Relaxed point defects in W2Si (Fddd)

Each is one defect in a periodic cell, named by the atoms that it adds and removes. Nearby atoms may have rearranged, and its site needn't be the most stable one. Unless it was free, the lattice is the bulk crystal's, which may come from another functional.

One W vacancy (Si16W31), relaxed in r2SCAN:
47
Lattice="0 4.2275 -8.4129 -4.8599 -4.2275 -8.4129 -19.4397 -8.4551 -16.8258" pbc="T T T"
W -23.689 -8.843 -31.548
W -21.236 -7.423 -30.192
W -20.046 -6.733 -27.333
W -17.627 -5.263 -26.011
Si -20.035 -5.283 -25.249
W -18.822 -7.407 -24.47
W -21.274 -8.846 -23.126
W -16.397 -5.943 -23.14
W -13.972 -4.608 -23.141
W -18.844 -7.406 -21.803
W -11.523 -3.15 -21.815
Si -16.405 -7.407 -21.055
Si -20.053 -9.513 -21.003
Si -17.626 -5.288 -21.02
Si -13.953 -3.159 -21.045
W -15.183 -5.277 -20.27
W -17.611 -6.722 -18.923
W -12.766 -3.838 -18.933
W -10.322 -2.495 -18.945
W -15.217 -5.278 -17.591
W -7.899 -1.05 -17.574
Si -13.998 -7.389 -16.822
Si -12.754 -5.287 -16.847
Si -11.531 -3.171 -16.821
Si -10.342 -1.047 -16.845
W -16.423 -7.38 -16.054
W -9.109 -3.139 -16.058
W -13.977 -5.959 -14.723
W -11.538 -4.621 -14.734
W -6.686 -1.721 -14.721
W -9.116 -3.145 -13.385
Si -10.243 -5.292 -12.728
Si -4.215 1.126 -12.734
Si -6.687 -3.176 -12.624
Si -7.887 -1.043 -12.609
W -12.726 -5.278 -11.856
W -5.461 -1.033 -11.872
W -10.326 -3.871 -10.535
W -7.912 -2.5 -10.524
W -3.054 0.362 -10.515
W -5.468 -1.061 -9.225
Si -1.825 1.044 -8.394
Si -4.289 -3.095 -8.294
Si -3.122 -1.061 -8.318
W -6.711 -3.189 -7.661
W -3.038 -1.063 -3.399
W -0.584 0.398 -2.087

One Si vacancy (Si15W32), relaxed in r2SCAN:
47
Lattice="0 4.2275 -8.4129 -4.8599 -4.2275 -8.4129 -19.4397 -8.4551 -16.8258" pbc="T T T"
W -23.676 -8.768 -31.588
W -21.266 -7.402 -30.209
W -20.055 -6.726 -27.336
W -17.609 -5.217 -25.99
Si -22.525 -9.595 -25.256
Si -19.999 -5.201 -25.256
W -18.838 -7.385 -24.485
W -21.272 -8.846 -23.14
W -16.392 -5.955 -23.133
W -13.972 -4.61 -23.136
W -18.83 -7.398 -21.814
W -11.536 -3.168 -21.801
Si -20.048 -9.502 -21.003
Si -16.407 -7.398 -21.036
Si -17.624 -5.291 -21.015
Si -13.974 -3.169 -21.042
W -15.189 -5.288 -20.265
W -17.654 -6.762 -18.902
W -12.758 -3.84 -18.927
W -10.331 -2.5 -18.93
W -15.198 -5.287 -17.582
W -7.886 -1.054 -17.584
Si -13.972 -7.398 -16.802
Si -12.77 -5.28 -16.838
Si -11.541 -3.17 -16.816
Si -10.314 -1.062 -16.839
W -16.465 -7.43 -16.081
W -9.106 -3.185 -16.069
W -13.971 -5.96 -14.718
W -11.549 -4.614 -14.725
W -6.668 -1.728 -14.728
W -9.114 -3.172 -13.385
Si -10.32 -5.288 -12.62
Si -6.677 -3.172 -12.628
Si -7.894 -1.056 -12.61
Si -4.25 1.054 -12.619
W -12.758 -5.282 -11.862
W -5.463 -1.061 -11.868
W -10.324 -3.852 -10.512
W -7.906 -2.491 -10.514
W -3.026 0.384 -10.509
W -5.474 -1.121 -9.168
Si -1.822 1.057 -8.394
W -6.619 -3.137 -7.67
W -4.263 -1.805 -6.349
W -3.036 -1.056 -3.444
W -0.569 0.425 -2.073
